Relaxed structures from a DFT study of B on Si's site next to a vacancy of O in SiO2 (P3221)

They can include metastable forms, forms that only their symmetry keeps from distorting, and reference structures, such as a clean host or a free molecule. Many lattices were held, and may come from another functional. Learned potentials proposed many of the starting structures, and made any amorphous part.

A supercell with the defect (1 B, 47 O and 23 Si atoms, charge +1), relaxed in r2SCAN:
71
Lattice="0 -8.5203 -5.416 0 8.5203 -5.416 9.8384 0 -5.416" pbc="T T T"
O 8.188 0.671 -13.775
O 6.288 -1.083 -13.359
O 8.644 3.195 -13.33
Si 7.263 -0.016 -12.655
Si 9.577 4.291 -12.584
Si 9.76 -4.286 -12.542
O 8.757 -3.217 -11.875
O 6.351 1.103 -11.888
O 8.615 5.339 -11.799
O 8.168 -0.688 -11.508
O 3.291 -0.604 -11.482
O 5.475 3.514 -11.312
Si 3.706 -2.054 -10.907
Si 8.678 -2.03 -10.778
Si 6.317 2.266 -10.8
B 8.755 5.987 -10.6
O 7.716 -6.116 -10.3
O 5.191 -1.993 -10.287
O 2.914 2.348 -10.2
O 7.734 2.732 -10.209
O 2.679 -2.529 -9.762
O 7.692 6.13 -9.765
O 7.666 -2.444 -9.578
O 0.365 1.826 -9.599
O 5.478 1.556 -9.386
Si 1.234 -2.307 -9.081
Si 8.733 2.098 -9.076
Si 6.243 6.304 -9.1
Si 8.692 -6.483 -9.046
Si 6.161 -2.273 -9.035
Si 3.81 1.937 -8.943
O 7.929 0.758 -8.615
O 5.789 4.913 -8.398
O 0.826 -3.651 -8.296
O 3.357 0.562 -8.277
O 5.77 -3.561 -8.148
O 6.002 -0.926 -8.115
Si 6.415 0.602 -8.128
O 3.85 -5.365 -7.95
O 1.322 -1.085 -8.023
O 3.953 3.122 -7.898
O 8.852 3.074 -7.808
Si 4.71 -4.273 -7.151
Si 2.257 -0.05 -7.229
Si 4.819 4.329 -7.248
O 1.348 1.146 -6.653
O 6.109 1.307 -6.744
O 3.752 5.404 -6.709
O 1.397 -7.375 -6.547
O 3.718 -3.18 -6.527
O 0.708 3.611 -6.061
O 0.909 -4.871 -5.988
O 3.093 -0.7 -6.019
O 5.718 3.761 -6.021
Si 1.299 2.24 -5.466
Si 6.215 2.324 -5.469
Si 1.383 -6.279 -5.37
Si 3.684 -2.052 -5.369
O 5.171 -1.785 -4.81
O 2.766 2.475 -4.843
O 0.135 6.496 -4.814
O 0.3 -1.739 -4.75
O 0.311 1.714 -4.287
O 5.241 1.776 -4.307
O 2.73 -2.556 -4.169
Si 3.774 2.008 -3.667
Si 1.27 -2.238 -3.556
O 3.267 0.645 -2.975
O 0.668 -3.567 -2.886
O 1.372 -1.092 -2.429
Si 2.341 0.023 -1.805

A supercell with the defect (1 B, 47 O and 23 Si atoms, charge +1), relaxed in HSE06:
71
Lattice="0 -8.5203 -5.416 0 8.5203 -5.416 9.8384 0 -5.416" pbc="T T T"
O 8.202 0.684 -13.76
O 6.299 -1.063 -13.374
O 8.645 3.21 -13.346
Si 7.278 -0.019 -12.654
Si 9.576 4.292 -12.585
Si 9.775 -4.29 -12.542
O 6.373 1.086 -11.867
O 8.768 -3.249 -11.846
O 8.619 5.341 -11.803
O 8.18 -0.718 -11.528
O 3.307 -0.618 -11.495
O 5.47 3.486 -11.315
Si 3.698 -2.067 -10.909
Si 8.674 -2.048 -10.773
Si 6.319 2.252 -10.79
B 8.739 5.999 -10.612
O 7.699 -6.131 -10.293
O 5.166 -2.016 -10.259
O 2.909 2.331 -10.187
O 7.723 2.735 -10.193
O 2.644 -2.53 -9.79
O 7.664 6.146 -9.802
O 7.65 -2.447 -9.585
O 0.353 1.839 -9.611
O 5.48 1.546 -9.382
Si 1.216 -2.288 -9.092
Si 8.73 2.096 -9.074
Si 6.235 6.323 -9.106
Si 8.687 -6.476 -9.049
Si 6.156 -2.278 -9.024
Si 3.818 1.936 -8.939
O 7.926 0.763 -8.605
O 5.797 4.937 -8.393
O 0.814 -3.619 -8.288
O 3.375 0.571 -8.256
O 5.786 -3.557 -8.123
O 1.327 -1.058 -8.052
O 6.009 -0.927 -8.117
Si 6.415 0.599 -8.125
O 3.861 -5.35 -7.963
O 3.972 3.133 -7.916
O 8.877 3.071 -7.814
Si 4.832 4.333 -7.254
Si 2.26 -0.047 -7.233
Si 4.721 -4.278 -7.144
O 1.36 1.149 -6.653
O 6.107 1.297 -6.742
O 3.761 5.392 -6.705
O 1.402 -7.399 -6.527
O 3.733 -3.191 -6.514
O 0.694 3.6 -6.065
O 0.94 -4.887 -6.012
O 3.074 -0.721 -6.028
O 5.729 3.751 -6.037
Si 1.288 2.236 -5.467
Si 6.206 2.316 -5.474
Si 1.386 -6.289 -5.37
Si 3.673 -2.059 -5.368
O 5.147 -1.769 -4.795
O 2.742 2.482 -4.826
O 0.105 6.516 -4.808
O 0.283 -1.744 -4.731
O 0.293 1.7 -4.305
O 5.217 1.778 -4.326
O 2.715 -2.564 -4.178
Si 3.764 2.018 -3.667
Si 1.267 -2.237 -3.552
O 3.267 0.664 -2.961
O 0.676 -3.561 -2.87
O 1.386 -1.089 -2.436
Si 2.35 0.019 -1.802

A supercell with the defect (1 B, 47 O and 23 Si atoms, charge +1), relaxed in PBEsol:
71
Lattice="0 -8.5203 -5.416 0 8.5203 -5.416 9.8384 0 -5.416" pbc="T T T"
O 8.185 0.642 -13.801
O 6.264 -1.097 -13.337
O 8.629 3.174 -13.305
Si 7.253 -0.016 -12.656
Si 9.567 4.292 -12.581
Si 9.754 -4.283 -12.542
O 8.74 -3.2 -11.896
O 6.334 1.122 -11.913
O 8.592 5.352 -11.808
O 8.163 -0.662 -11.487
O 3.289 -0.581 -11.466
O 5.471 3.539 -11.289
Si 3.714 -2.044 -10.908
Si 8.683 -2.021 -10.778
Si 6.321 2.275 -10.801
B 8.761 5.997 -10.606
O 7.737 -6.103 -10.313
O 5.217 -1.982 -10.31
O 2.925 2.357 -10.212
O 7.748 2.74 -10.213
O 2.705 -2.533 -9.742
O 7.714 6.15 -9.747
O 7.689 -2.453 -9.559
O 0.38 1.812 -9.586
O 5.483 1.551 -9.388
Si 1.239 -2.31 -9.085
Si 8.74 2.089 -9.071
Si 6.246 6.302 -9.101
Si 8.696 -6.492 -9.044
Si 6.168 -2.279 -9.037
Si 3.81 1.931 -8.943
O 7.94 0.734 -8.619
O 5.791 4.891 -8.419
O 0.826 -3.67 -8.314
O 3.365 0.537 -8.29
O 5.773 -3.582 -8.162
O 5.993 -0.94 -8.096
Si 6.415 0.597 -8.128
O 1.299 -1.088 -8.013
O 3.831 -5.381 -7.927
O 3.938 3.111 -7.878
O 8.842 3.059 -7.787
Si 2.249 -0.046 -7.229
Si 4.816 4.331 -7.249
Si 4.703 -4.272 -7.149
O 1.338 1.172 -6.678
O 6.103 1.306 -6.739
O 3.742 5.418 -6.725
O 1.38 -7.357 -6.569
O 3.702 -3.162 -6.546
O 0.907 -4.845 -5.966
O 3.08 -0.677 -5.995
O 0.706 3.638 -6.039
O 5.722 3.779 -6.009
Si 1.305 2.252 -5.467
Si 6.221 2.331 -5.465
Si 1.383 -6.272 -5.371
Si 3.685 -2.043 -5.367
O 2.786 2.49 -4.858
O 5.188 -1.771 -4.829
O 0.321 -1.727 -4.768
O 0.157 6.498 -4.845
O 0.332 1.7 -4.276
O 5.261 1.769 -4.287
O 2.749 -2.566 -4.151
Si 3.777 2.002 -3.665
Si 1.273 -2.245 -3.556
O 3.262 0.621 -2.997
O 0.657 -3.588 -2.907
O 1.352 -1.108 -2.408
Si 2.331 0.023 -1.807

A supercell with the defect (1 B, 47 O and 23 Si atoms, charge +1), relaxed in RPBE:
71
Lattice="0 -8.5203 -5.416 0 8.5203 -5.416 9.8384 0 -5.416" pbc="T T T"
O 8.192 0.623 -13.814
O 6.259 -1.111 -13.325
O 8.619 3.17 -13.292
Si 7.249 -0.015 -12.658
Si 9.741 -4.276 -12.559
Si 9.568 4.303 -12.589
O 8.724 -3.179 -11.924
O 6.308 1.131 -11.938
O 8.597 5.401 -11.847
O 3.29 -0.568 -11.466
O 8.16 -0.634 -11.465
O 5.484 3.554 -11.276
Si 3.719 -2.035 -10.903
Si 8.687 -2.013 -10.783
Si 6.32 2.267 -10.802
B 8.77 6.04 -10.633
O 7.752 -6.096 -10.319
O 5.23 -1.964 -10.31
O 2.938 2.37 -10.237
O 7.761 2.707 -10.216
O 2.71 -2.52 -9.725
O 7.731 6.155 -9.75
O 7.706 -2.47 -9.554
O 0.396 1.817 -9.579
O 5.488 1.53 -9.379
Si 1.226 -2.296 -9.095
Si 8.747 2.065 -9.055
Si 6.253 6.302 -9.11
Si 8.703 -6.496 -9.042
Si 6.178 -2.3 -9.035
Si 3.802 1.922 -8.951
O 7.965 0.696 -8.582
O 0.794 -3.681 -8.362
O 5.783 4.881 -8.441
O 3.329 0.521 -8.321
O 5.775 -3.629 -8.191
O 6.002 -0.979 -8.056
Si 6.431 0.562 -8.097
O 1.262 -1.101 -7.98
O 3.8 -5.395 -7.895
O 3.914 3.101 -7.874
O 8.816 3.05 -7.773
Si 4.81 4.325 -7.256
Si 2.227 -0.041 -7.227
Si 4.7 -4.278 -7.147
O 1.318 1.189 -6.68
O 6.099 1.264 -6.705
O 3.736 5.415 -6.718
O 1.352 -7.357 -6.579
O 3.709 -3.139 -6.564
O 0.909 -4.824 -5.979
O 3.084 -0.648 -5.991
O 0.699 3.664 -6.02
O 5.732 3.772 -6.02
Si 1.306 2.269 -5.459
Si 6.226 2.325 -5.454
Si 1.383 -6.259 -5.383
Si 3.698 -2.022 -5.376
O 5.212 -1.741 -4.85
O 2.8 2.512 -4.866
O 0.166 6.564 -4.874
O 0.337 -1.725 -4.785
O 0.353 1.694 -4.252
O 5.273 1.776 -4.255
O 2.773 -2.561 -4.148
Si 3.771 2.001 -3.657
Si 1.282 -2.254 -3.562
O 3.244 0.604 -3.016
O 0.678 -3.619 -2.932
O 1.328 -1.124 -2.396
Si 2.314 0.019 -1.81
